Relaxed structures: P63/mmc Sc2O2S(0001) on Fm-3m Rb2Se(111)

7 cells of Sc2O2S(0001) on 3 of Rb2Se(111), with [1-540] along [1-21]; the film is strained by +4.9% and +4.9% in the plane and −3.3% along its normal. The learned potential PET-MAD placed the film on the substrate, for up to three pairs of terminations. DFT then relaxed up to 6 Å on each side of the interface, with the rest of the substrate held and the rest of the film rigid, and the same atoms of each slab alone.

The interface (42 O, 24 Rb, 21 S, 42 Sc and 12 Se atoms), relaxed in r2SCAN+rVV10:
141
Lattice="0 9.789 0 -8.4775 -4.8945 0 0 0 50.4" pbc="T T F"
Rb -2.828 -1.625 7.464
Rb -5.654 3.27 7.464
Rb -0.003 3.27 7.464
Se -5.654 0.01 8.636
Se -0.003 0.01 8.636
Se -2.828 4.905 8.636
Rb -5.651 -3.257 9.843
Rb -2.825 1.638 9.843
Rb 0.001 6.532 9.843
Rb -5.652 0 12.139
Rb 0 0 12.139
Rb -2.826 4.894 12.139
Se -5.652 -3.263 13.292
Se -2.826 1.631 13.292
Se 0 6.526 13.292
Rb -2.826 -1.631 14.446
Rb -5.652 3.263 14.446
Rb 0 3.263 14.446
Rb -5.652 -3.263 16.753
Rb -2.826 1.631 16.753
Rb 0 6.526 16.753
Se -2.826 -1.631 17.907
Se -5.652 3.263 17.907
Se 0 3.263 17.907
Rb -5.652 0 19.061
Rb 0 0 19.061
Rb -2.826 4.894 19.061
Rb -5.551 3.314 21.485
Rb -0.066 3.261 21.479
Rb -2.79 8.044 21.457
Se -5.636 -0.029 22.312
Se -8.455 4.878 22.345
Se -2.766 4.82 23.433
Rb -2.868 1.279 23.633
Rb -8.195 1.741 23.57
Rb -5.811 -3.096 23.669
O -0.966 6.31 25.975
O -7.293 -2.76 26.101
Sc -2.637 5.336 26.093
O -3.415 2.291 26.157
O -4.293 6.498 26.195
O -2.052 -0.571 26.312
O -6.758 3.536 26.272
O -5.479 -0.077 26.356
Sc -5.27 2.062 26.849
Sc -0.358 7.945 26.848
Sc -3.906 -1.365 26.882
Sc -7.203 -1.001 26.913
Sc -6.248 5.522 26.878
Sc -1.931 1.357 26.987
S -1.071 3.544 28.271
S -8.366 -4.784 28.576
S -7.212 1.407 28.557
S -4.718 4.188 28.567
S -2.311 7.087 28.633
S -5.862 -2.125 28.69
S -3.601 0.706 28.715
Sc -7.559 -0.647 30.344
Sc -5.166 2.146 30.337
Sc -2.72 4.936 30.287
Sc -6.337 5.598 30.344
Sc -0.306 7.724 30.327
Sc -3.893 -1.38 30.36
Sc -1.49 1.449 30.358
O -7.988 -2.735 30.81
O -1.88 -0.642 30.834
O -5.569 0.046 30.828
O -3.077 2.852 30.801
O -6.763 3.531 30.818
O -0.7 5.597 30.801
O -4.323 6.301 30.824
O -3.925 -1.361 32.393
O -7.559 -0.662 32.393
O -1.503 1.436 32.393
O -5.136 2.135 32.393
O -2.714 4.932 32.393
O -6.347 5.631 32.393
O -0.292 7.729 32.393
Sc -7.962 -2.759 32.876
Sc -1.906 -0.661 32.876
Sc -5.539 0.038 32.876
Sc -3.117 2.835 32.876
Sc -6.75 3.534 32.876
Sc -0.695 5.632 32.876
Sc -4.328 6.331 32.876
S -5.944 -2.06 34.632
S -3.522 0.737 34.632
S -7.155 1.436 34.632
S -1.1 3.534 34.632
S -4.733 4.233 34.632
S -8.366 4.932 34.632
S -2.311 7.03 34.632
Sc -7.962 -2.76 36.387
Sc -1.907 -0.662 36.387
Sc -5.54 0.037 36.387
Sc -3.118 2.834 36.387
Sc -6.751 3.533 36.387
Sc -0.696 5.631 36.387
Sc -4.329 6.33 36.387
O -3.925 -1.361 36.87
O -7.558 -0.662 36.87
O -1.503 1.436 36.87
O -5.136 2.135 36.87
O -2.714 4.932 36.87
O -6.347 5.631 36.87
O -0.292 7.729 36.87
O -7.963 -2.759 38.451
O -1.907 -0.661 38.451
O -5.541 0.038 38.451
O -3.118 2.835 38.451
O -6.752 3.534 38.451
O -0.696 5.632 38.451
O -4.33 6.331 38.451
Sc -3.926 -1.363 38.928
Sc -7.559 -0.663 38.928
Sc -1.504 1.434 38.928
Sc -5.137 2.134 38.928
Sc -2.715 4.93 38.928
Sc -6.348 5.63 38.928
Sc -0.293 7.727 38.928
S -5.945 -2.062 40.681
S -3.523 0.735 40.681
S -7.156 1.435 40.681
S -1.101 3.532 40.681
S -4.734 4.231 40.681
S -8.368 4.931 40.681
S -2.312 7.028 40.681
Sc -3.929 -1.362 42.435
Sc -7.563 -0.662 42.435
Sc -1.507 1.435 42.435
Sc -5.14 2.134 42.435
Sc -2.718 4.931 42.435
Sc -6.351 5.631 42.435
Sc -0.296 7.728 42.435
O -7.963 -2.759 42.949
O -1.908 -0.661 42.949
O -5.541 0.038 42.949
O -3.119 2.835 42.949
O -6.752 3.534 42.949
O -0.697 5.632 42.949
O -4.33 6.331 42.949

The strained slab of P63/mmc Sc2O2S(0001) alone (42 O, 21 S and 42 Sc atoms), relaxed in r2SCAN+rVV10:
105
Lattice="0 9.789 0 -8.4775 -4.8945 0 0 0 30.24" pbc="T T F"
O -7.383 -2.752 6.726
O -3.373 2.338 6.725
O -0.975 6.117 6.723
O -6.733 3.532 6.845
O -2.01 -0.645 6.887
O -5.477 -0.079 6.886
O -4.237 6.426 6.887
Sc -3.908 -1.361 7.393
Sc -7.23 -0.964 7.446
Sc -1.898 1.316 7.445
Sc -5.229 2.061 7.363
Sc -2.595 5.349 7.445
Sc -6.213 5.57 7.363
Sc -0.284 7.86 7.363
S -1.081 3.533 8.92
S -8.349 -4.815 9.139
S -7.174 1.41 9.137
S -4.676 4.21 9.137
S -5.862 -2.101 9.245
S -3.568 0.7 9.244
S -2.291 7.102 9.245
Sc -3.906 -1.363 10.937
Sc -7.544 -0.65 10.914
Sc -1.47 1.431 10.914
Sc -5.135 2.141 10.905
Sc -2.705 4.919 10.914
Sc -6.326 5.61 10.905
Sc -0.258 7.738 10.904
O -7.966 -2.742 11.382
O -1.87 -0.651 11.403
O -5.541 0.045 11.403
O -3.071 2.843 11.382
O -6.732 3.531 11.389
O -0.682 5.6 11.382
O -4.309 6.306 11.403
O -3.906 -1.363 12.968
O -7.54 -0.664 12.968
O -1.484 1.434 12.968
O -5.117 2.133 12.968
O -2.695 4.93 12.968
O -6.329 5.629 12.968
O -0.273 7.727 12.968
Sc -7.943 -2.761 13.451
Sc -1.887 -0.663 13.451
Sc -5.52 0.036 13.451
Sc -3.098 2.833 13.451
Sc -6.731 3.532 13.451
Sc -0.676 5.63 13.451
Sc -4.309 6.329 13.451
S -5.925 -2.062 15.207
S -3.503 0.735 15.207
S -7.136 1.434 15.207
S -1.081 3.532 15.207
S -4.714 4.231 15.207
S -8.347 4.93 15.207
S -2.292 7.028 15.207
Sc -7.943 -2.762 16.962
Sc -1.888 -0.664 16.962
Sc -5.521 0.035 16.962
Sc -3.099 2.832 16.962
Sc -6.732 3.531 16.962
Sc -0.677 5.629 16.962
Sc -4.31 6.328 16.962
O -3.906 -1.363 17.445
O -7.539 -0.664 17.445
O -1.484 1.434 17.445
O -5.117 2.133 17.445
O -2.695 4.93 17.445
O -6.329 5.629 17.445
O -0.273 7.727 17.445
O -7.944 -2.761 19.026
O -1.889 -0.663 19.026
O -5.522 0.036 19.026
O -3.1 2.833 19.026
O -6.733 3.532 19.026
O -0.677 5.63 19.026
O -4.311 6.329 19.026
Sc -3.907 -1.365 19.503
Sc -7.54 -0.665 19.503
Sc -1.485 1.432 19.503
Sc -5.118 2.131 19.503
Sc -2.696 4.928 19.503
Sc -6.329 5.628 19.503
Sc -0.274 7.725 19.503
S -5.926 -2.064 21.256
S -3.504 0.733 21.256
S -7.138 1.432 21.256
S -1.082 3.53 21.256
S -4.715 4.229 21.256
S -8.349 4.929 21.256
S -2.293 7.026 21.256
Sc -3.91 -1.364 23.01
Sc -7.544 -0.664 23.01
Sc -1.488 1.433 23.01
Sc -5.122 2.132 23.01
Sc -2.699 4.929 23.01
Sc -6.333 5.629 23.01
Sc -0.277 7.726 23.01
O -7.944 -2.761 23.524
O -1.889 -0.663 23.524
O -5.522 0.036 23.524
O -3.1 2.833 23.524
O -6.733 3.532 23.524
O -0.678 5.63 23.524
O -4.311 6.329 23.524
